Relaxed surfaces of Fe5Ge4 (I4/m)

Miller indices refer to the conventional cell with roughly a = 9.2 Å, c = 3.0 Å. A slab's termination, or an adsorbate's site, needn't be the most stable one. Unless it was free, the lattice is the bulk crystal's, which may come from another functional.

A (110) slab (10 Fe and 8 Ge atoms, net moment 23.1 μB), relaxed in r2SCAN:
18
Lattice="3.0811 0 0 1.5406 6.2979 0 0 0 24.7964" pbc="T T F"
Ge 1.541 4.643 7.034
Fe 1.541 0.242 7.361
Ge 3.081 2.111 7.488
Fe 3.081 4.102 8.9
Fe 1.541 6.177 9.255
Fe 1.541 1.973 9.501
Ge 1.541 4.006 10.856
Ge 3.081 1.428 11.338
Fe 3.081 5.793 11.29
Fe 3.081 0.505 13.507
Ge 3.081 4.87 13.459
Ge 1.541 2.292 13.941
Fe 1.541 4.325 15.295
Fe 1.541 0.121 15.541
Fe 3.081 2.196 15.897
Ge 3.081 4.187 17.309
Fe 1.541 6.056 17.436
Ge 1.541 1.655 17.762

A (121) slab (25 Fe and 20 Ge atoms, net moment 54.2 μB), relaxed in r2SCAN:
45
Lattice="6.4836 0 0 1.0982 7.7342 0 0 0 25.6388" pbc="T T F"
Ge 3.948 0.97 6.969
Ge 4.097 5.693 7.404
Fe 3.77 3.282 7.56
Ge 1.472 2.781 7.9
Fe 6.161 6.816 8.109
Fe 5.884 1.669 8.177
Fe 6.021 4.27 8.16
Fe 1.932 5.137 8.505
Ge 1.938 7.566 8.648
Ge 4.417 2.722 9.775
Fe 4.472 5.098 9.838
Ge 4.721 7.533 9.869
Fe 6.858 3.417 10.218
Fe 6.856 6.008 10.373
Fe 5.774 0.824 10.48
Ge 2.446 4.444 10.85
Fe 2.674 6.936 10.909
Ge 1.508 1.582 11.242
Ge 5.4 4.457 11.961
Fe 5.256 6.825 12.217
Ge 4.362 1.524 12.383
Fe 1.147 5.17 12.693
Fe 0 0 12.819
Fe 6.435 2.565 12.946
Ge 3.22 6.21 13.256
Fe 2.325 0.909 13.422
Ge 2.182 3.277 13.678
Ge 6.074 6.152 14.397
Fe 4.908 0.798 14.73
Ge 5.135 3.29 14.789
Fe 1.808 6.91 15.159
Fe 0.726 1.726 15.266
Fe 0.724 4.317 15.42
Ge 2.861 0.201 15.77
Fe 3.11 2.636 15.801
Ge 3.164 5.012 15.863
Ge 5.644 0.168 16.99
Fe 5.65 2.597 17.134
Fe 1.421 0.919 17.53
Fe 1.561 3.464 17.479
Fe 1.698 6.066 17.462
Ge 6.109 4.953 17.739
Fe 3.812 4.453 18.079
Ge 3.484 2.041 18.235
Ge 3.634 6.764 18.67

A (411) slab (30 Fe and 24 Ge atoms, net moment 67.2 μB), relaxed in r2SCAN:
54
Lattice="7.8118 0 0 3.2545 8.8447 0 0 0 24.7511" pbc="T T F"
Ge 1.126 1.605 6.791
Fe 6.646 2.148 7.517
Ge 4.164 1.995 7.554
Fe 2.649 0.108 7.95
Fe 7.78 0.077 8.25
Ge 7.029 6.781 8.238
Fe 8.52 8.772 8.277
Ge 9.932 6.776 8.649
Ge 7.143 4.24 8.768
Fe 4.568 6.919 8.804
Fe 4.774 3.813 9.068
Fe 8.407 2.176 9.261
Ge 2.399 3.7 9.398
Fe 5.925 1.78 9.8
Fe 3.444 1.516 9.964
Ge 4.92 8.809 10.194
Fe 10.423 8.416 10.54
Ge 5.409 5.698 10.638
Ge 7.975 8.398 10.597
Fe 2.95 5.669 10.655
Fe 6.716 3.779 11.19
Ge 8.437 5.421 11.234
Fe 4.155 3.521 11.491
Ge 7.725 1.624 11.693
Fe 1.623 3.267 11.77
Fe 5.41 1.345 12.234
Ge 2.969 1.388 12.344
Ge 3.54 7.332 12.407
Fe 8.911 7.376 12.518
Fe 4.886 5.453 12.981
Ge 6.596 7.096 13.058
Fe 2.354 5.2 13.26
Ge 5.884 3.299 13.517
Fe 7.605 4.942 13.562
Ge 8.911 3.022 14.113
Fe 3.559 3.051 14.096
Fe 3.898 0.305 14.212
Ge 6.346 0.322 14.154
Ge 4.844 8.757 14.557
Fe 3.065 7.205 14.787
Fe 8.396 6.94 14.951
Ge 4.11 5.021 15.353
Fe 5.914 6.544 15.49
Fe 9.547 4.908 15.683
Fe 1.941 1.801 15.947
Ge 7.177 4.48 15.983
Ge 4.389 1.945 16.102
Ge 7.292 1.939 16.513
Fe 6.541 8.643 16.501
Fe 9.056 8.793 16.474
Fe 3.86 8.612 16.801
Fe 7.674 6.572 17.234
Ge 10.157 6.725 17.197
Ge 5.383 7.115 17.96

A (231) slab (30 Fe and 24 Ge atoms, net moment 66.9 μB), relaxed in r2SCAN:
54
Lattice="6.4836 0 0 1.8303 9.78 0 0 0 25.4578" pbc="T T F"
Ge 4.166 4.187 6.925
Fe 6.23 5.297 7.522
Fe 3.788 1.991 7.795
Ge 1.904 6.351 7.892
Ge 5.729 9.383 7.878
Fe 6.047 2.983 8.138
Ge 1.504 1.487 8.187
Fe 1.99 3.911 8.23
Fe 5.932 0.516 8.774
Ge 4.747 6.645 8.876
Fe 6.865 7.743 9.227
Fe 4.463 4.258 9.486
Ge 2.626 8.641 9.788
Fe 6.876 5.205 9.852
Ge 4.445 1.907 10.079
Fe 2.752 6.216 10.146
Fe 6.872 2.645 10.343
Ge 2.454 3.779 10.679
Ge 5.467 8.839 10.894
Fe 5.743 0.234 11.239
Fe 5.261 6.445 11.361
Ge 5.42 4.108 11.749
Fe 7.599 7.486 11.714
Ge 1.479 1.126 11.828
Fe 3.426 8.525 12.106
Fe 1.177 4.976 12.265
Ge 3.249 6.122 12.577
Ge 4.332 1.368 12.881
Fe 6.405 2.515 13.193
Fe 5.986 8.745 13.352
Ge 6.103 6.364 13.629
Fe 6.466 0.004 13.744
Ge 2.162 3.383 13.709
Fe 2.321 1.045 14.097
Fe 1.839 7.256 14.218
Ge 3.945 8.431 14.564
Ge 5.128 3.712 14.779
Fe 7.193 4.845 15.114
Fe 4.829 1.275 15.312
Ge 3.137 5.583 15.379
Fe 0.706 2.285 15.606
Ge 6.787 8.629 15.67
Fe 3.118 3.232 15.972
Fe 2.548 9.527 16.231
Ge 2.835 0.845 16.582
Fe 1.649 6.974 16.684
Fe 5.592 3.579 17.228
Fe 1.535 4.508 17.32
Ge 6.078 6.003 17.271
Ge 5.678 1.139 17.566
Ge 3.683 7.888 17.579
Fe 3.794 5.5 17.662
Fe 1.352 2.193 17.936
Ge 3.416 3.303 18.533

A (301) slab (25 Fe and 20 Ge atoms, net moment 56 μB), relaxed in r2SCAN:
45
Lattice="7.8118 0 0 2.7344 7.3176 0 0 0 23.3481" pbc="T T F"
Ge 6.16 1.883 6.937
Ge 3.288 2.684 7.132
Fe 8.15 6.836 7.356
Fe 8.611 2.429 7.469
Ge 7.396 4.497 7.516
Fe 7.735 0.021 7.647
Fe 2.012 4.801 7.648
Ge 4.33 5.51 7.558
Fe 2.383 0.503 7.729
Ge 4.239 0.738 9.203
Fe 6.146 5.704 9.166
Fe 6.566 1.251 9.332
Ge 1.256 1.367 9.627
Fe 8.688 6.014 9.573
Ge 5.657 3.4 9.721
Fe 8.107 3.546 9.76
Ge 2.656 4.065 9.847
Fe 3.439 6.373 9.756
Ge 5.192 6.703 11.292
Fe 7.479 7.265 11.438
Ge 7.162 0.128 11.454
Fe 4.356 4.431 11.466
Fe 6.9 4.788 11.674
Ge 3.904 2.13 11.894
Fe 6.322 2.311 11.91
Fe 9.444 5.144 11.882
Ge 8.609 2.873 12.056
Ge 3.333 5.511 13.501
Fe 2.55 3.202 13.592
Fe 5.694 6.03 13.588
Ge 8.143 6.176 13.627
Ge 1.999 0.891 13.721
Fe 5.113 3.562 13.776
Fe 4.501 1.007 14.016
Ge 6.828 1.52 14.145
Fe 7.654 3.871 14.182
Fe 0.872 1.756 15.619
Fe 3.331 2.238 15.701
Fe 3.977 4.775 15.7
Ge 1.659 4.066 15.79
Ge 6.405 5.079 15.832
Fe 5.19 7.147 15.879
Fe 5.65 2.74 15.992
Ge 2.701 6.892 16.216
Ge 4.906 0.375 16.411

A (211) slab (25 Fe and 20 Ge atoms, net moment 55.8 μB), relaxed in r2SCAN with the first 18 atoms held:
45
Lattice="6.4836 0 0 -1.0982 7.7342 0 0 0 25.3946" pbc="T T F"
Ge 4.627 4.011 10.512
Fe 3.78 6.258 10.604
Ge 4.367 0.949 10.669
Ge 1.751 5.048 10.857
Fe 1.239 7.473 10.922
Ge 1.491 1.986 11.013
Fe 5.727 2.466 11.944
Fe 0 0 11.981
Fe -0.342 5.269 12.019
Ge 3.895 5.748 12.949
Fe 4.146 0.261 13.041
Ge 3.635 2.686 13.106
Ge 1.019 6.785 13.294
Fe 1.605 1.476 13.359
Ge 0.759 3.723 13.45
Fe 5.751 1.737 14.418
Fe 4.995 4.203 14.381
Fe 5.41 7.006 14.456
Fe 0.083 4.323 7.315
Fe -0.313 6.72 7.318
Fe 0.83 1.775 7.522
Ge 2.387 3.541 7.541
Ge 5.057 2.388 8.068
Fe 4.386 4.647 8.238
Ge 3.92 6.978 8.166
Ge 2.433 0.384 8.54
Fe 1.844 5.737 8.498
Fe -0.024 0.737 9.474
Fe 0.44 3.538 9.508
Fe -0.4 6.038 9.612
Ge 2.868 4.43 15.373
Ge 3.169 7.479 15.42
Fe 3.398 1.99 15.474
Ge 1.382 0.785 15.793
Fe 0.888 3.205 15.838
Ge -0.018 5.469 15.86
Fe 4.978 3.413 16.809
Fe 4.166 5.801 16.818
Fe 5.765 0.996 16.917
Fe 2.53 3.826 17.733
Ge 3.522 1.484 17.886
Ge 2.14 6.418 17.987
Fe 0.204 4.926 18.103
Ge 0.451 2.565 18.248
Ge -0.811 7.086 18.262

A (101) slab (40 Fe and 32 Ge atoms, net moment 89.6 μB), relaxed in r2SCAN with the first 26 atoms held:
72
Lattice="8.9066 0 0 0 9.4245 0 0 0 25.7873" pbc="T T F"
Fe 1.151 3.136 11.025
Ge 4.909 3.238 10.989
Fe 5.604 7.848 11.025
Ge 0.456 7.95 10.989
Fe 7.187 2.598 11.211
Fe 2.734 7.311 11.211
Fe 1.719 0.423 11.963
Fe 6.173 5.136 11.963
Fe 3.303 4.598 12.149
Fe 7.756 9.311 12.149
Ge 8.451 4.496 12.184
Ge 3.997 9.209 12.184
Ge 2.626 2.445 12.894
Ge 7.079 7.158 12.894
Fe 0 2.015 13.043
Fe 4.453 6.727 13.043
Ge 6.28 1.584 13.192
Ge 1.827 6.296 13.192
Fe 1.151 4.143 13.937
Ge 4.909 4.245 13.901
Fe 5.604 8.855 13.937
Ge 0.456 8.957 13.901
Fe 7.187 3.606 14.122
Fe 2.734 8.318 14.122
Fe 1.719 1.431 14.875
Fe 6.173 6.143 14.875
Ge 1.878 4.328 7.316
Ge 2.961 1.134 7.431
Fe 4.409 4.872 7.443
Ge 6.323 9.151 7.443
Fe 0.007 0.252 7.546
Ge 5.114 2.496 7.459
Ge 0.594 7.204 7.938
Fe 5.648 6.88 8.218
Fe 1.086 2.273 8.283
Fe 7.23 1.742 8.387
Fe 2.784 6.352 8.362
Fe 6.047 4.14 9.066
Fe 1.762 8.986 9.076
Fe 3.334 3.617 9.211
Ge 3.995 8.278 9.181
Fe 7.812 8.307 9.218
Ge 8.405 3.701 9.255
Ge 7.204 6.12 9.916
Ge 2.748 1.506 10.104
Fe 0.011 1.063 10.205
Fe 4.476 5.778 10.173
Ge 6.292 0.566 10.264
Ge 1.833 5.28 10.269
Ge 4.048 0.921 14.984
Fe 7.742 0.915 15.023
Ge 8.496 5.555 15.014
Fe 3.304 5.62 15.114
Fe 8.87 2.964 15.848
Ge 2.676 3.446 15.817
Fe 4.485 7.735 15.772
Ge 7.128 8.207 15.823
Ge 6.154 2.633 16.107
Ge 2.157 7.12 16.706
Fe 2.623 9.395 16.697
Ge 0.343 0.402 16.844
Fe 5.506 0.463 16.827
Fe 1.043 4.931 16.848
Fe 7.251 4.607 16.92
Ge 4.926 5.52 17.006
Fe 1.572 2.408 17.647
Fe 7.787 2.004 17.841
Fe 6.447 7.172 17.778
Fe 4.293 8.253 18.106
Ge 3.771 1.424 18.193
Ge 8.543 6.286 18.177
Ge 6.835 9.268 18.757

A (001) slab (35 Fe and 28 Ge atoms, net moment 78.6 μB), relaxed in r2SCAN:
63
Lattice="8.9066 0 0 0 8.9066 0 0 0 23.3834" pbc="T T F"
Ge 2.59 0.618 7.082
Ge 8.288 2.59 7.082
Fe 3.412 2.94 7.137
Fe 5.967 3.412 7.137
Fe 2.94 5.495 7.137
Fe 5.495 5.967 7.137
Ge 0.618 6.317 7.082
Ge 6.317 8.288 7.082
Fe 0 0 7.389
Fe 7.12 1.082 8.573
Fe 1.082 1.786 8.573
Ge 4.881 1.755 8.613
Ge 1.755 4.026 8.613
Ge 7.151 4.881 8.613
Fe 7.825 7.12 8.573
Ge 4.026 7.151 8.613
Fe 1.786 7.825 8.573
Fe 4.453 4.453 8.76
Ge 2.602 0.513 10.147
Ge 8.393 2.602 10.147
Ge 0.513 6.304 10.147
Ge 6.304 8.393 10.147
Fe 0 0 10.179
Fe 3.318 2.737 10.162
Fe 6.169 3.318 10.162
Fe 2.737 5.589 10.162
Fe 5.589 6.169 10.162
Fe 7.162 1.115 11.692
Fe 1.115 1.745 11.692
Ge 4.908 1.825 11.692
Ge 1.825 3.999 11.692
Fe 4.453 4.453 11.692
Ge 7.081 4.908 11.692
Ge 3.999 7.081 11.692
Fe 7.792 7.162 11.692
Fe 1.745 7.792 11.692
Fe 0 0 13.204
Ge 2.602 0.513 13.237
Ge 8.393 2.602 13.237
Fe 3.318 2.737 13.222
Fe 6.169 3.318 13.222
Fe 2.737 5.589 13.222
Fe 5.589 6.169 13.222
Ge 0.513 6.304 13.237
Ge 6.304 8.393 13.237
Fe 4.453 4.453 14.623
Fe 7.12 1.082 14.81
Fe 1.082 1.786 14.81
Ge 4.881 1.755 14.77
Ge 1.755 4.026 14.77
Ge 7.151 4.881 14.77
Fe 7.825 7.12 14.81
Ge 4.026 7.151 14.77
Fe 1.786 7.825 14.81
Fe 0 0 15.994
Fe 3.412 2.94 16.247
Fe 5.967 3.412 16.247
Fe 2.94 5.495 16.247
Fe 5.495 5.967 16.247
Ge 2.59 0.618 16.302
Ge 8.288 2.59 16.302
Ge 0.618 6.317 16.302
Ge 6.317 8.288 16.302

A (321) slab (30 Fe and 24 Ge atoms, net moment 68.6 μB), relaxed in r2SCAN with the first 21 atoms held:
54
Lattice="6.4836 0 0 -1.8303 9.78 0 0 0 25.2841" pbc="T T F"
Ge 4.261 0.607 10.43
Ge 1.385 1.698 10.505
Fe 5.019 4.579 10.925
Ge 2.17 7.461 11.344
Ge -0.706 8.552 11.419
Fe 5.776 2.201 11.575
Fe 2.682 5.097 11.885
Fe 0.141 6.352 11.891
Fe 3.531 9.248 12.201
Ge 3.529 2.897 12.357
Ge 0.653 3.987 12.432
Fe 4.287 6.869 12.852
Ge 0.393 1.061 13.347
Ge 1.438 9.751 13.272
Fe 5.044 4.491 13.502
Fe 1.95 7.386 13.813
Fe -0.591 8.642 13.819
Fe 4.629 1.758 14.129
Ge 2.797 5.187 14.284
Ge -0.079 6.277 14.359
Fe 3.555 9.159 14.779
Ge 0.066 3.408 7.021
Fe 6.024 0.812 7.319
Ge 4.02 2.8 7.284
Ge -0.081 9.398 7.46
Fe 1.706 2.032 8.109
Fe -1.39 7.534 8.073
Fe 3.769 0.618 8.179
Ge 2.879 8.298 8.445
Fe 5.112 4.747 8.488
Fe 5.69 2.336 9.182
Ge 2.883 5.173 9.348
Ge 0.189 6.432 9.437
Fe -1.701 9.672 9.47
Fe 0.761 4.084 9.731
Fe 3.388 2.856 9.876
Fe 4.274 6.96 10.229
Ge 2.569 2.364 15.132
Ge -0.356 3.355 15.232
Fe 4.266 6.83 15.395
Fe 0.572 1.192 15.757
Fe 1.22 9.689 15.768
Fe 3.866 4.106 16.301
Ge 1.916 7.396 16.287
Ge -0.827 8.635 16.392
Fe 4.673 1.643 16.59
Ge -0.583 5.62 16.997
Fe 3.473 9.038 17.256
Fe 2.165 2.158 17.498
Fe -0.05 3.32 17.562
Fe 3.635 6.301 17.605
Ge 2.087 4.532 18.011
Ge 3.406 0.255 18.282
Ge 0.059 1.016 18.278

A (101) slab (20 Fe and 16 Ge atoms, net moment 45.6 μB), relaxed in r2SCAN:
36
Lattice="6.4836 0 0 0.3661 6.4733 0 0 0 25.0349" pbc="T T F"
Ge 5.542 4.534 7.271
Fe 0.249 2.437 7.424
Fe 2.304 0.764 7.502
Ge 4.6 1.454 7.637
Ge 2.343 4.94 8.078
Fe 0.051 0.09 8.362
Fe 4.491 5.861 8.935
Ge 1.753 2.148 9.334
Fe 0.41 4.133 9.281
Fe 5.797 1.691 9.98
Ge 4.608 3.757 10.096
Fe 2.016 6.354 10.196
Ge 3.726 0.899 10.859
Fe 6.138 5.77 11.07
Ge 1.778 4.162 11.266
Fe 3.812 5.164 11.914
Ge 0.759 1.325 11.968
Fe 6.124 3.446 12.117
Fe 5.013 0.951 12.918
Ge 3.894 3.073 13.067
Fe 1.207 5.707 13.121
Ge 2.875 0.235 13.768
Fe 5.365 5.101 13.965
Ge 0.927 3.499 14.176
Fe 3.004 4.517 14.839
Ge 0.045 0.641 14.939
Fe 5.34 2.707 15.055
Ge 2.9 2.25 15.701
Fe 4.243 0.265 15.754
Fe 0.528 5.01 16.1
Fe 4.603 4.307 16.673
Ge 2.676 5.931 16.957
Ge 6.537 2.944 17.398
Fe 2.349 3.634 17.533
Fe 4.405 1.96 17.611
Ge 5.961 6.337 17.764

A (141) slab (30 Fe and 24 Ge atoms, net moment 68.7 μB), relaxed in r2SCAN:
54
Lattice="7.8118 0 0 -3.2545 8.8447 0 0 0 23.7995" pbc="T T F"
Ge 1.348 1.168 7.015
Ge 4.454 0.093 7.092
Fe 6.805 0.575 7.197
Fe -2.508 7.605 7.333
Ge 4.44 5.159 7.517
Fe 2.882 7.133 7.722
Ge -0.614 4.632 7.861
Fe 0.427 6.835 7.948
Fe 1.958 4.765 8.111
Ge 3.101 2.693 8.695
Fe 2.659 0.251 8.833
Fe 0.595 2.643 8.784
Ge 6.086 2.042 9.002
Fe 0.11 0.06 9.292
Ge -1.428 6.805 9.439
Fe 2.066 8.603 9.499
Fe 4.054 6.364 9.654
Ge 1.577 6.318 9.97
Fe 2.422 4.197 10.624
Ge 4.863 4.394 10.642
Fe 4.386 2.064 10.698
Ge 0.075 3.739 10.855
Fe 1.83 1.759 10.954
Ge 0.327 8.659 11.131
Fe 7.066 1.472 11.258
Ge 3.424 7.969 11.434
Fe -1.961 8.117 11.362
Fe 4.175 5.96 12.437
Ge -1.209 6.108 12.366
Fe 6.215 3.76 12.542
Ge 1.887 5.418 12.668
Fe 3.639 3.473 12.846
Ge 5.393 1.493 12.944
Fe 1.082 3.168 13.102
Ge 0.605 0.838 13.158
Fe 3.047 1.036 13.176
Ge 0.637 7.759 13.83
Fe -1.84 7.713 14.146
Fe 0.148 5.474 14.3
Ge 3.642 7.272 14.36
Fe 5.359 5.172 14.507
Ge -0.618 3.19 14.798
Fe 4.873 2.589 15.015
Fe 2.81 4.981 14.967
Ge 2.368 2.539 15.104
Fe 3.511 0.468 15.689
Ge 6.083 0.6 15.939
Fe 1.787 7.242 15.852
Fe -0.668 6.944 16.077
Ge 1.029 0.073 16.283
Fe 4.722 6.472 16.466
Fe -1.336 4.657 16.603
Ge 1.015 5.14 16.708
Ge 4.12 4.064 16.785
